Relaxed point defects in BaSr3Ti4O12 (I4mm)

Each is one defect in a periodic cell, named by the atoms that it adds and removes. Nearby atoms may have rearranged, and its site needn't be the most stable one. Unless it was free, the lattice is the bulk crystal's, which may come from another functional.

One interstitial F atom (Ba4FO48Sr12Ti16, charge -1), loosely relaxed in r2SCAN:
81
Lattice="-7.8444 7.8444 0 7.8444 7.8444 0 0 7.8444 -7.9273" pbc="T T T"
O -1.974 9.82 -7.863
O 1.943 9.832 -7.868
O -5.833 13.696 -7.859
O 5.806 13.696 -7.86
O -1.879 17.646 -7.875
O 1.867 17.651 -7.857
O 1.998 13.647 -7.834
O -2.029 13.659 -7.837
Ba 0.016 15.589 -7.777
Sr 0.028 19.67 -7.787
Ti -1.941 9.796 -5.994
Ti 1.993 9.796 -5.996
Ti -5.822 13.701 -5.974
Ti 5.878 13.687 -5.978
O -3.942 17.622 -5.951
Ti -1.925 17.621 -5.954
Ti 1.99 17.624 -5.954
O 1.971 7.83 -5.899
O -0.02 9.784 -5.903
O -1.959 11.733 -5.871
O 1.922 11.735 -5.866
O 5.888 11.745 -5.901
O -5.931 11.752 -5.879
O -3.941 13.714 -5.854
Ti -1.951 13.696 -5.949
O -0.024 13.684 -5.879
Ti 2.008 13.699 -5.945
O 3.909 13.715 -5.855
O -2.009 15.664 -5.879
O 1.967 15.661 -5.858
O 5.838 15.674 -5.894
O 3.902 17.619 -5.935
O -0.024 21.535 -5.937
O -0.023 17.625 -5.803
Sr 0.001 7.725 -4.291
Sr 0.005 11.805 -4.056
Sr 0.013 3.893 -3.904
O -1.914 5.908 -3.908
O 1.892 5.92 -3.902
Sr -3.886 7.842 -3.904
Sr 3.92 7.837 -3.911
O -1.889 9.746 -3.867
O 1.892 9.746 -3.869
O 5.849 9.752 -3.92
Ba -3.915 11.72 -3.92
Ba 3.935 11.727 -3.923
O -1.937 13.728 -3.902
O 1.902 13.713 -3.9
Sr 0.019 15.67 -3.911
O 1.956 17.607 -3.918
F 0.015 8.561 -2.182
O -3.93 5.897 -1.952
Ti -1.939 5.919 -2.002
Ti 1.981 5.919 -1.996
Ti -5.825 9.781 -2.011
Ti -1.737 9.79 -1.996
Ti 1.788 9.784 -2.005
Ti 5.847 9.781 -2.014
O 7.828 9.804 -1.975
Ti -1.953 13.65 -1.998
Ti 1.991 13.653 -1.997
O -1.949 3.917 -1.918
O 1.919 3.915 -1.928
O -0.012 5.853 -1.878
O 3.902 5.859 -1.943
O -5.88 7.832 -1.94
O -2.176 7.814 -1.854
O 5.847 7.827 -1.932
O -3.946 9.792 -1.886
O 3.927 9.8 -1.884
O 0.012 10.679 -1.905
O -2.144 11.771 -1.897
O 2.152 11.779 -1.877
O -0.018 13.649 -1.909
O 2.193 7.817 -1.837
Sr 0.013 3.894 -0.074
Sr -3.912 11.726 -0.061
Sr 3.951 11.731 -0.058
Sr -3.907 7.838 -0.035
Sr 3.943 7.836 -0.03
Ba 0.009 15.665 -0.036

One interstitial F atom (Ba4FO48Sr12Ti16, charge +1), loosely relaxed in r2SCAN:
81
Lattice="-7.8444 7.8444 0 7.8444 7.8444 0 0 7.8444 -7.9273" pbc="T T T"
O 1.958 9.831 -7.893
Sr 0 11.689 -7.909
O -2.06 13.692 -7.87
O 1.912 13.667 -7.894
Sr -3.965 15.691 -7.918
Ba -0.014 15.697 -7.903
O -2.029 17.69 -7.88
O 1.947 17.672 -7.891
O 5.807 17.666 -7.887
Sr 3.877 19.573 -7.924
O -1.91 21.499 -7.916
O 1.858 21.509 -7.868
O 3.87 13.687 -6.084
Ti 5.882 13.709 -6.089
Ti -1.969 9.795 -6
Ti 1.972 9.798 -5.996
Ti -5.887 13.709 -5.982
O -3.99 13.714 -5.95
Ti 1.985 13.708 -6.022
Ti -1.966 17.645 -5.995
Ti 1.966 17.632 -5.998
O 1.931 7.842 -5.907
O -0.052 9.802 -5.933
O 3.875 9.788 -5.926
O -1.976 11.755 -5.913
O 1.861 11.751 -5.903
O 5.878 11.763 -5.866
Ti -1.953 13.716 -5.939
O -0.062 13.72 -5.87
O -2.048 15.675 -5.914
O 1.945 15.674 -5.907
O 5.8 15.666 -5.931
O -0.048 17.623 -5.912
O 3.871 17.633 -5.924
O 1.865 19.591 -5.896
O -0.087 5.889 -5.778
Sr 0.034 7.955 -4.07
Ba -3.927 11.734 -3.975
Sr -0.001 11.738 -3.994
Ba 3.882 11.721 -3.964
F 5.389 13.844 -4.035
Sr -3.927 15.688 -4.013
Sr 0.003 15.671 -4.002
Sr 3.846 15.746 -4
Sr 0.032 19.447 -4.047
O 2.015 5.914 -3.89
O -1.967 9.745 -3.93
O 1.887 9.771 -3.93
O -2.033 13.764 -3.934
O 1.969 13.753 -3.928
O -1.969 17.595 -3.922
O 1.893 17.587 -3.928
O -0.501 5.859 -2.942
O -0.042 1.975 -1.951
O 1.957 3.896 -1.96
Ti 2.088 5.879 -2.016
Ti -5.875 9.806 -2.02
O -3.954 9.77 -1.952
Ti -1.958 9.754 -2.037
O -0.043 9.798 -1.954
Ti 1.965 9.781 -2.023
Ti 5.884 9.782 -2.032
O -1.965 11.765 -1.965
Ti -1.929 13.697 -2.044
O -0.027 13.721 -2.042
Ti 1.932 13.72 -2.043
O -2.018 3.927 -1.929
O -3.977 5.863 -1.857
O -5.886 7.825 -1.943
O -2.036 7.818 -1.916
O 1.958 7.828 -1.945
O 5.821 7.837 -1.936
O 3.872 9.783 -1.948
O 1.888 11.759 -1.945
Ti -2.091 5.847 -1.845
O 3.934 5.874 -1.843
O 0.079 5.785 -1.625
Sr 0.007 11.73 -0.054
Sr 3.922 7.853 -0.023
Sr -3.916 11.732 -0.044
Ba 0 15.678 -0.019

One interstitial F atom (Ba4FO48Sr12Ti16, atomic moments summing to 0.9 μB), loosely relaxed in r2SCAN:
81
Lattice="-7.8444 7.8444 0 7.8444 7.8444 0 0 7.8444 -7.9273" pbc="T T T"
O -1.974 9.792 -7.861
O 1.937 9.809 -7.869
Sr -3.874 11.74 -7.903
O -2.011 13.641 -7.854
O 1.975 13.646 -7.853
O -5.873 13.694 -7.852
O 5.833 13.669 -7.854
Sr -3.947 15.645 -7.924
O -1.876 17.648 -7.887
O 1.921 17.611 -7.86
Ba -0.007 23.504 -7.922
Ba -0.005 15.606 -7.841
Sr -0.039 19.659 -7.745
Ti -1.948 9.779 -5.964
Ti 1.987 9.783 -5.978
Ti -5.855 13.7 -5.973
Ti -1.965 13.701 -5.968
Ti 1.977 13.697 -5.962
Ti 5.869 13.705 -5.962
O -3.935 17.604 -5.975
Ti -1.938 17.621 -5.958
Ti 1.983 17.615 -5.974
O 1.956 7.815 -5.882
O -0.027 9.776 -5.866
O -1.976 11.724 -5.891
O 1.916 11.728 -5.881
O 5.893 11.73 -5.897
O -3.946 13.712 -5.887
O -0.03 13.678 -5.895
O 3.897 13.71 -5.889
O 7.817 13.684 -5.891
O 1.949 15.644 -5.858
O -2.004 15.651 -5.885
O 5.845 15.653 -5.875
O 3.896 17.595 -5.928
O 1.908 19.578 -5.886
O -0.024 17.619 -5.823
Sr -0.003 7.735 -4.125
Sr -0.055 11.795 -4.122
Ba 3.951 11.736 -3.967
Sr -3.926 15.666 -3.95
Sr -0.011 15.658 -3.958
Sr 3.908 15.662 -3.96
Sr -0.014 3.913 -3.937
O -1.939 5.884 -3.909
O 1.912 5.891 -3.903
O -5.879 9.737 -3.896
O -1.96 9.742 -3.878
O 1.975 9.719 -3.897
Ba -3.939 11.742 -3.94
O -1.945 13.713 -3.907
O 1.906 13.707 -3.899
O -1.983 17.569 -3.911
F -0.062 8.972 -2.122
Ti -1.978 5.906 -2.003
Ti 1.966 5.906 -2.003
Ti -5.96 9.796 -2.011
Ti -2.077 9.78 -1.979
Ti 1.935 9.797 -2.009
Ti 5.819 9.785 -2.001
Ti -1.943 13.681 -2.006
Ti 1.971 13.722 -2.006
O 0.004 17.599 -1.98
O -1.924 3.867 -1.919
O 1.915 3.879 -1.921
O 3.918 5.813 -1.916
O -3.926 5.882 -1.941
O -0.013 5.869 -1.928
O -5.82 7.82 -1.922
O -2.154 7.776 -1.866
O 2.108 7.789 -1.883
O 5.851 7.785 -1.928
O 3.945 9.737 -1.892
O -3.91 9.791 -1.872
O 0.526 11.023 -1.938
O -1.991 11.707 -1.904
O 2.356 11.801 -1.852
O 0.001 13.703 -1.923
Sr -0.009 3.909 -0.034
Sr 3.934 7.815 -0.016
Sr -3.94 11.762 -0.018

One interstitial Co atom (Ba4CoO48Sr12Ti16, charge +3, atomic moments summing to 1.9 μB), relaxed in r2SCAN:
81
Lattice="-7.8444 7.8444 0 7.8444 7.8444 0 0 7.8444 -7.9273" pbc="T T T"
O -1.938 9.868 -7.89
Sr -3.894 11.776 -7.9
Sr 0.027 11.768 -7.91
O 1.948 13.668 -7.891
Ba -7.792 15.688 -7.902
Ba -0.005 15.688 -7.903
O 1.939 17.706 -7.891
Sr -3.894 19.597 -7.901
Sr 0.026 19.607 -7.91
O -1.946 21.505 -7.891
O 2 9.827 -7.837
O -5.838 13.705 -7.838
O -2 13.703 -7.836
O -1.993 17.672 -7.835
Sr -3.893 15.686 -7.309
Ti -1.896 9.828 -6.013
Ti 1.98 13.703 -6.019
O 3.917 13.717 -5.983
Ti 5.948 13.704 -6.014
O 5.882 15.685 -5.979
Ti 1.979 17.67 -6.019
O 3.917 17.654 -5.99
O 0 5.868 -5.878
O -0.001 9.814 -5.868
Ti 1.982 9.834 -5.949
O -5.927 11.759 -5.881
O -1.919 11.757 -5.878
O 1.916 11.771 -5.881
O 5.926 11.771 -5.877
Ti -5.862 13.694 -5.949
Ti -1.9 13.695 -5.945
O 0.002 13.708 -5.88
O 1.959 15.686 -5.947
Ti -1.9 17.682 -5.944
O 0.002 17.663 -5.87
O 1.968 7.843 -5.801
O 3.92 9.812 -5.827
O -3.924 13.72 -5.822
O -1.956 15.686 -5.797
Sr 3.955 15.687 -4.509
Sr 0.034 7.843 -4.021
Ba -3.901 11.741 -3.963
Sr 0.025 11.761 -4.015
Ba 3.944 11.79 -3.964
Sr 0.026 15.688 -4.026
Sr 0.025 19.616 -4.015
O -1.945 5.949 -3.9
O 1.911 5.872 -3.873
Sr 3.952 7.843 -3.907
O -1.954 9.734 -3.9
O -5.891 9.759 -3.895
O 1.919 9.813 -3.872
O 5.93 9.806 -3.871
O -1.906 13.722 -3.872
O 1.944 13.769 -3.896
Ti -1.851 5.8 -2.022
Ti 2.009 5.909 -2.009
Ti 2.009 9.778 -2.008
Ti 5.89 9.782 -2.007
Ti -5.958 9.894 -2.025
Ti -1.851 9.885 -2.021
Ti 1.886 13.636 -2.026
Ti -1.954 13.748 -2.008
O 0.017 1.967 -1.938
O -1.977 3.94 -1.913
O 1.991 3.904 -1.906
O -0.005 5.877 -1.935
O 3.929 5.904 -1.918
O -3.92 6.036 -1.919
O -5.727 7.842 -1.898
Co -3.921 7.842 -1.928
O -2.118 7.842 -1.873
O 1.998 7.842 -1.931
O 5.866 7.842 -1.923
O -3.92 9.649 -1.908
O -0.005 9.803 -1.943
O 3.929 9.782 -1.91
O -1.976 11.744 -1.912
O 1.991 11.781 -1.906
O 0.017 13.714 -1.93
Sr 3.955 7.842 -0.056

One interstitial Co atom (Ba4CoO48Sr12Ti16, charge +1), loosely relaxed in r2SCAN:
81
Lattice="-7.8444 7.8444 0 7.8444 7.8444 0 0 7.8444 -7.9273" pbc="T T T"
O -1.937 9.882 -7.884
Sr -3.886 11.782 -7.924
O 1.944 13.673 -7.888
Ba -7.803 15.688 -7.908
Ba 0.004 15.688 -7.914
O 1.93 17.702 -7.886
Sr -3.886 19.588 -7.923
O -1.951 21.492 -7.884
O 1.99 9.817 -7.84
O -5.841 13.715 -7.838
O -1.989 13.692 -7.821
O -1.975 17.686 -7.822
Sr -3.861 15.684 -7.406
Ti -1.89 9.827 -5.996
Ti 1.991 13.701 -6.001
O 3.918 13.707 -5.98
Ti 5.954 13.704 -5.997
O 5.874 15.685 -5.992
Ti 1.991 17.67 -6.001
O 3.918 17.663 -5.992
O 0.003 5.88 -5.877
O 0.002 9.802 -5.861
Ti 1.996 9.824 -5.947
O -5.928 11.765 -5.892
O -1.91 11.756 -5.86
O 1.914 11.764 -5.892
O 5.937 11.772 -5.858
Ti -5.849 13.702 -5.946
Ti -1.89 13.696 -5.936
O 0.006 13.712 -5.87
O 1.969 15.686 -5.942
Ti -1.89 17.679 -5.937
O 0.007 17.657 -5.852
O 1.974 7.844 -5.809
O 3.923 9.815 -5.847
O -3.921 13.72 -5.834
O -1.947 15.686 -5.805
Sr 3.976 15.686 -4.44
Sr 0.049 7.842 -3.985
Ba -3.898 11.747 -3.956
Sr -7.8 11.769 -3.966
Sr 0.045 11.762 -3.966
Ba 3.945 11.784 -3.957
Sr 0.05 15.687 -3.996
O 1.915 5.876 -3.883
O -1.957 5.967 -3.919
Sr 3.969 7.842 -3.901
O -1.97 9.717 -3.92
O -5.882 9.776 -3.919
O 1.929 9.808 -3.883
O 5.911 9.793 -3.876
O -1.917 13.733 -3.876
O 1.947 13.752 -3.919
Ti -1.9 5.867 -2.022
Ti 2.012 5.882 -1.999
Ti -5.867 9.814 -2.019
Ti -1.9 9.816 -2.022
O -0.026 9.789 -1.962
Ti 2.013 9.798 -1.998
Ti 5.937 9.804 -1.999
Ti -1.907 13.723 -2
Ti 1.976 13.711 -2.019
O 1.919 15.688 -1.951
O -0.001 2.008 -1.946
O 1.943 3.916 -1.913
O -1.977 3.952 -1.923
O -3.935 5.934 -1.911
O -0.027 5.894 -1.947
O 3.919 5.897 -1.913
Co -4.014 7.85 -1.946
O 1.99 7.843 -1.935
O 5.864 7.842 -1.911
O -3.934 9.764 -1.894
O 3.918 9.79 -1.898
O -1.972 11.736 -1.924
O 1.946 11.771 -1.912
O 0.001 13.676 -1.929
O -2.093 7.845 -1.85
Sr 3.962 7.842 -0.058
Sr 0.039 3.922 -0.021
Sr 0.038 11.762 -0.021

One interstitial Co atom (Ba4CoO48Sr12Ti16, charge +2, atomic moments summing to 1 μB), loosely relaxed in r2SCAN:
81
Lattice="-7.8444 7.8444 0 7.8444 7.8444 0 0 7.8444 -7.9273" pbc="T T T"
O -1.937 9.874 -7.888
Sr -3.89 11.786 -7.917
O 1.939 13.663 -7.889
Ba -7.79 15.687 -7.909
Ba -0.004 15.687 -7.91
O 1.935 17.711 -7.889
Sr -3.89 19.588 -7.918
O -1.941 21.499 -7.889
O 1.991 9.832 -7.831
O -5.851 13.698 -7.832
O -1.986 13.696 -7.824
O -1.984 17.678 -7.824
Sr -3.88 15.687 -7.346
Ti -1.895 9.828 -6.008
Ti 1.983 13.703 -6.015
O 3.918 13.716 -5.988
Ti 5.949 13.703 -6.009
O 5.88 15.686 -5.984
Ti 1.983 17.672 -6.015
O 3.918 17.657 -5.992
O 0 5.873 -5.869
O 0 9.81 -5.864
Ti 1.986 9.832 -5.949
O -5.927 11.76 -5.875
O -1.915 11.756 -5.868
O 1.917 11.769 -5.875
O 5.93 11.773 -5.868
Ti -5.859 13.698 -5.949
Ti -1.895 13.695 -5.942
O 0.006 13.711 -5.866
O 1.964 15.686 -5.949
Ti -1.895 17.681 -5.942
O 0.006 17.661 -5.861
O 1.969 7.843 -5.808
O 3.922 9.81 -5.832
O -3.922 13.72 -5.832
O -1.951 15.686 -5.801
Sr 3.963 15.688 -4.484
Sr 0.034 7.843 -4.005
Ba -3.899 11.743 -3.961
Sr -7.814 11.772 -3.99
Sr 0.03 11.761 -3.99
Ba 3.945 11.786 -3.962
Sr 0.04 15.688 -4.008
O 1.918 5.879 -3.875
O -1.959 5.959 -3.909
Sr 3.959 7.844 -3.907
O -1.963 9.726 -3.91
O -5.888 9.759 -3.905
O 1.921 9.805 -3.875
O 5.925 9.802 -3.873
O -1.916 13.727 -3.873
O 1.953 13.77 -3.905
Ti -1.89 5.828 -2.026
Ti 2.005 5.902 -2.006
O -0.019 9.786 -1.952
Ti 2.005 9.784 -2.006
Ti 5.915 9.791 -2.005
Ti -5.906 9.869 -2.028
Ti -1.89 9.857 -2.026
Ti -1.929 13.74 -2.005
Ti 1.938 13.661 -2.028
O 0.015 1.967 -1.942
O -1.957 3.942 -1.919
O 1.951 3.909 -1.915
O -3.93 5.935 -1.904
O -0.019 5.896 -1.948
O 3.925 5.89 -1.909
O -5.787 7.842 -1.903
Co -3.947 7.841 -1.938
O -2.113 7.842 -1.857
O 2.002 7.842 -1.924
O 5.857 7.842 -1.917
O -3.93 9.747 -1.901
O 3.924 9.795 -1.906
O -1.956 11.742 -1.918
O 1.951 11.775 -1.916
O 0.015 13.715 -1.939
Sr 3.958 7.844 -0.059
Sr 0.03 3.923 -0.007
Sr 0.03 11.763 -0.007

One interstitial Co atom (Ba4CoO48Sr12Ti16, charge +4, atomic moments summing to 2.9 μB), loosely relaxed in r2SCAN:
81
Lattice="-7.8444 7.8444 0 7.8444 7.8444 0 0 7.8444 -7.9273" pbc="T T T"
O 2.017 9.815 -7.855
O -1.945 9.858 -7.892
Sr -3.895 11.761 -7.877
Sr 0.026 11.767 -7.886
Sr 3.949 11.769 -7.877
O -5.827 13.714 -7.854
O -2.007 13.716 -7.852
O 1.953 13.672 -7.892
Ba -7.799 15.688 -7.895
Ba 0.001 15.688 -7.895
O -2.006 17.657 -7.852
O 1.951 17.701 -7.892
Sr 0.025 19.606 -7.886
O -1.947 21.515 -7.892
Sr -3.894 15.686 -7.3
Ti -1.9 9.824 -6.016
Ti 1.98 13.707 -6.019
O 3.919 13.72 -5.98
Ti 5.944 13.707 -6.016
O 5.888 15.686 -5.968
Ti 1.98 17.667 -6.019
O 3.919 17.652 -5.983
O 0.001 5.864 -5.882
O 0.001 9.819 -5.878
Ti 1.982 9.834 -5.946
O -5.923 11.76 -5.889
O -1.922 11.758 -5.891
O 1.92 11.769 -5.889
O 5.923 11.77 -5.891
Ti -5.862 13.696 -5.947
Ti -1.904 13.695 -5.94
O 0.001 13.704 -5.885
O 1.954 15.686 -5.943
Ti -1.903 17.68 -5.94
O 0.001 17.668 -5.882
O 1.964 7.842 -5.805
O 3.92 9.812 -5.825
O -3.925 13.719 -5.825
O -1.953 15.687 -5.797
Sr 3.953 15.687 -4.507
Sr 0.034 7.843 -4.034
Ba -3.902 11.743 -3.971
Sr 0.022 11.759 -4.033
Ba 3.942 11.789 -3.972
Sr 0.017 15.688 -4.034
Sr 0.022 19.617 -4.033
O -1.944 5.945 -3.883
O 1.912 5.872 -3.875
Sr 3.946 7.843 -3.916
O -1.948 9.739 -3.884
O -5.891 9.755 -3.882
O 1.914 9.814 -3.875
O 5.937 9.814 -3.875
O -1.905 13.716 -3.875
O 1.95 13.774 -3.881
Ti -1.823 5.768 -2.009
Ti 2.014 5.919 -2.011
Ti 2.013 9.768 -2.011
Ti 5.875 9.772 -2.009
Ti -5.99 9.925 -2.011
Ti -1.823 9.917 -2.009
Ti 1.854 13.604 -2.011
Ti -1.97 13.759 -2.01
O 0.016 1.967 -1.933
O -1.986 3.936 -1.906
O 2.004 3.908 -1.906
O 0.002 5.875 -1.93
O 3.931 5.909 -1.921
O -3.917 6.079 -1.92
O -5.683 7.842 -1.904
Co -3.921 7.842 -1.924
O -2.157 7.842 -1.883
O 1.996 7.842 -1.936
O 5.87 7.842 -1.934
O -3.917 9.605 -1.916
O 0.002 9.807 -1.933
O 3.931 9.776 -1.919
O -1.986 11.749 -1.906
O 2.005 11.777 -1.906
O 0.015 13.715 -1.93
Sr 3.952 7.844 -0.047

One interstitial Fe atom (Ba4FeO48Sr12Ti16, charge +2, atomic moments summing to 2 μB), loosely relaxed in r2SCAN:
81
Lattice="-7.8444 7.8444 0 7.8444 7.8444 0 0 7.8444 -7.9273" pbc="T T T"
O -1.954 9.881 -7.89
Sr -3.899 11.789 -7.915
O 1.925 13.667 -7.892
Ba -7.806 15.688 -7.907
Ba -0.014 15.689 -7.909
O 1.923 17.711 -7.891
Sr -3.899 19.592 -7.914
O -1.957 21.498 -7.89
O 1.989 9.825 -7.834
O -5.853 13.71 -7.835
O -1.997 13.699 -7.817
O -1.997 17.679 -7.816
Sr -3.862 15.693 -7.301
Ti -1.897 9.834 -6.009
Ti -5.862 13.703 -5.95
Ti 1.977 13.704 -6.02
O 3.907 13.71 -5.992
Ti 5.947 13.703 -6.009
O 5.878 15.689 -6.001
Ti 1.976 17.677 -6.02
O 3.907 17.667 -5.995
O -0.009 5.876 -5.873
O -0.009 9.812 -5.871
Ti 1.982 9.835 -5.949
O -5.936 11.764 -5.884
O -1.922 11.756 -5.866
O 1.908 11.77 -5.883
O 5.922 11.778 -5.865
Ti -1.894 13.693 -5.933
O 0 13.711 -5.863
O 1.953 15.689 -5.948
Ti -1.895 17.689 -5.933
O -0.001 17.667 -5.861
O 1.968 7.845 -5.812
O 3.913 9.814 -5.824
O -3.931 13.72 -5.826
O -1.95 15.689 -5.784
Sr 3.967 15.693 -4.519
Sr 0.037 7.847 -4.004
Ba -3.91 11.746 -3.959
Sr -7.817 11.777 -3.984
Sr 0.026 11.761 -3.983
Ba 3.934 11.787 -3.959
Sr 0.031 15.691 -4.008
O 1.903 5.881 -3.879
O -1.973 5.969 -3.91
Sr 3.954 7.848 -3.89
O -1.975 9.72 -3.91
O -5.903 9.77 -3.906
O 1.902 9.808 -3.879
O 5.921 9.815 -3.872
O -1.924 13.719 -3.872
O 1.942 13.765 -3.905
Ti -1.893 5.844 -2.024
O -0.036 5.908 -1.95
Ti 2.005 5.9 -2.006
Ti -1.895 9.847 -2.025
O -0.038 9.777 -1.951
Ti 2.004 9.796 -2.006
Ti 5.912 9.802 -2.003
Ti -5.923 9.856 -2.031
Ti -1.931 13.735 -2.003
Ti 1.923 13.682 -2.03
O -0.009 2.014 -1.932
O 1.943 3.917 -1.916
O -1.992 3.959 -1.917
O 3.913 5.901 -1.911
O -3.951 5.966 -1.894
O -5.912 7.844 -1.933
Fe -4.046 7.838 -1.94
O 1.99 7.844 -1.927
O 5.861 7.844 -1.926
O -3.952 9.711 -1.895
O 3.913 9.789 -1.911
O -1.997 11.728 -1.916
O 1.939 11.771 -1.916
O -0.011 13.67 -1.931
O -2.174 7.843 -1.839
Sr 3.951 7.846 -0.067
Sr 0.024 3.928 -0.012
Sr 0.023 11.767 -0.013

One interstitial Fe atom (Ba4FeO48Sr12Ti16, charge +4, atomic moments summing to 3.8 μB), loosely relaxed in r2SCAN:
81
Lattice="-7.8444 7.8444 0 7.8444 7.8444 0 0 7.8444 -7.9273" pbc="T T T"
Ba 0.021 7.845 -7.901
O -1.966 9.865 -7.889
Sr -3.919 11.776 -7.894
Sr -0.004 11.771 -7.905
Sr 3.925 11.76 -7.895
O 1.921 13.668 -7.889
Ba -0.031 15.69 -7.9
O 1.921 17.71 -7.889
Sr -0.003 19.609 -7.905
O -1.967 21.513 -7.889
O 1.98 9.835 -7.834
O -5.865 13.699 -7.834
O -2.021 13.704 -7.835
O -2.022 17.674 -7.835
Sr -3.925 15.69 -7.31
Ti -1.924 9.833 -6.012
Ti 1.949 13.71 -6.015
O 3.894 13.722 -5.986
Ti 5.92 13.703 -6.012
O 5.87 15.689 -5.975
Ti 1.949 17.67 -6.015
O 3.894 17.656 -5.988
O -0.024 5.859 -5.873
O -0.024 9.828 -5.871
Ti 1.955 9.839 -5.942
O -5.943 11.76 -5.875
O -1.951 11.759 -5.883
O 1.901 11.773 -5.875
O 5.893 11.774 -5.883
Ti -5.889 13.696 -5.942
Ti -1.926 13.701 -5.942
O -0.02 13.7 -5.877
O 1.929 15.689 -5.944
Ti -1.926 17.679 -5.942
O -0.021 17.677 -5.876
O 1.933 7.844 -5.799
O 3.895 9.805 -5.819
O -3.949 13.728 -5.822
O -1.972 15.689 -5.799
Sr 3.935 15.69 -4.529
Sr 0 7.846 -4.011
Ba -3.921 11.74 -3.956
Sr -0.006 11.766 -4.01
Ba 3.923 11.795 -3.957
Sr -0.002 15.69 -4.019
Sr -0.005 19.616 -4.01
O 1.89 5.876 -3.871
O -1.969 5.952 -3.894
Sr 3.928 7.846 -3.905
O -1.97 9.738 -3.894
O 1.889 9.814 -3.871
O 5.914 9.815 -3.871
O -1.931 13.719 -3.871
O 1.925 13.778 -3.889
O 1.926 17.601 -3.889
Ti -1.864 5.791 -2.013
Ti 1.985 5.914 -2.003
Fe -3.943 7.845 -1.952
Ti 1.985 9.778 -2.003
Ti 5.857 9.781 -2.006
Ti -5.998 9.906 -2.016
Ti -1.864 9.9 -2.012
Ti 1.846 13.629 -2.017
Ti -1.987 13.755 -2.006
O -0.006 1.967 -1.931
O -1.999 3.942 -1.908
O 1.968 3.907 -1.908
O -0.026 5.879 -1.934
O 3.907 5.904 -1.913
O -3.942 6.044 -1.914
O -5.741 7.844 -1.868
O -2.145 7.845 -1.86
O 1.976 7.845 -1.931
O 5.841 7.845 -1.928
O -3.942 9.645 -1.914
O -0.026 9.808 -1.934
O 3.906 9.785 -1.914
O -1.998 11.747 -1.907
O 1.968 11.783 -1.908
O -0.006 13.72 -1.931
Sr 3.927 7.847 -0.057

One interstitial Fe atom (Ba4FeO48Sr12Ti16), loosely relaxed in r2SCAN:
81
Lattice="-7.8444 7.8444 0 7.8444 7.8444 0 0 7.8444 -7.9273" pbc="T T T"
Ba 0.023 7.845 -7.898
O -1.949 9.883 -7.889
Sr -3.906 11.779 -7.918
O 1.932 13.672 -7.896
Ba -0.005 15.69 -7.908
O 1.928 17.706 -7.897
Sr -3.909 19.601 -7.92
O -1.952 21.493 -7.888
O 1.992 9.812 -7.846
O -5.852 13.722 -7.846
O -1.999 13.701 -7.827
O -1.998 17.679 -7.828
Sr -3.881 15.691 -7.387
Ti -1.911 9.83 -5.978
Ti 1.967 13.709 -5.966
O 3.915 13.704 -5.993
Ti 5.933 13.706 -5.983
O 1.965 15.688 -5.969
O 5.865 15.688 -6.002
Ti 1.967 17.673 -5.968
O 3.914 17.674 -5.996
O -0.007 5.88 -5.877
O -0.006 9.808 -5.874
Ti 1.976 9.829 -5.927
O -1.92 11.761 -5.871
O 1.91 11.763 -5.908
O 5.925 11.772 -5.87
Ti -5.869 13.709 -5.927
Ti -1.911 13.7 -5.926
O -0.004 13.712 -5.876
Ti -1.911 17.681 -5.924
O -0.005 17.664 -5.872
O 1.91 19.614 -5.908
O 1.963 7.844 -5.813
O 3.915 9.817 -5.836
O -3.93 13.717 -5.839
O -1.952 15.689 -5.803
Sr 3.958 15.691 -4.452
Sr 0.038 7.846 -3.966
O 1.948 13.758 -3.95
Sr 0.027 15.69 -3.979
O 1.948 17.62 -3.95
O 1.913 5.877 -3.895
O -1.971 5.969 -3.932
Sr 3.943 7.848 -3.879
O -1.972 9.72 -3.935
O 1.913 9.811 -3.895
O 5.915 9.803 -3.885
Ba -3.913 11.746 -3.94
Sr -7.811 11.768 -3.937
Sr 0.034 11.772 -3.936
Ba 3.931 11.788 -3.942
O -1.929 13.729 -3.885
Ti -1.932 5.886 -2.007
O -0.034 5.897 -1.959
Ti 1.99 5.872 -1.977
Ti -5.858 9.781 -1.989
Ti -1.931 9.809 -2.003
O -0.035 9.789 -1.961
Ti 1.991 9.824 -1.977
Ti 5.928 9.818 -1.987
Ti -1.916 13.722 -1.989
Ti 1.986 13.757 -1.988
O 1.842 15.69 -1.979
O -0.012 2.021 -1.944
O 1.938 3.922 -1.928
O -1.977 3.953 -1.927
O -3.93 5.908 -1.91
O 3.917 5.902 -1.911
Fe -4.069 7.838 -1.949
O -2.097 7.845 -1.864
O 1.982 7.843 -1.947
O 5.866 7.843 -1.923
O -3.931 9.771 -1.912
O 3.915 9.787 -1.91
O -1.98 11.734 -1.927
O 1.935 11.764 -1.93
O -0.012 13.666 -1.941
Sr 3.933 7.849 -0.056
Sr 0.027 3.925 -0.022
Sr 0.028 11.769 -0.021
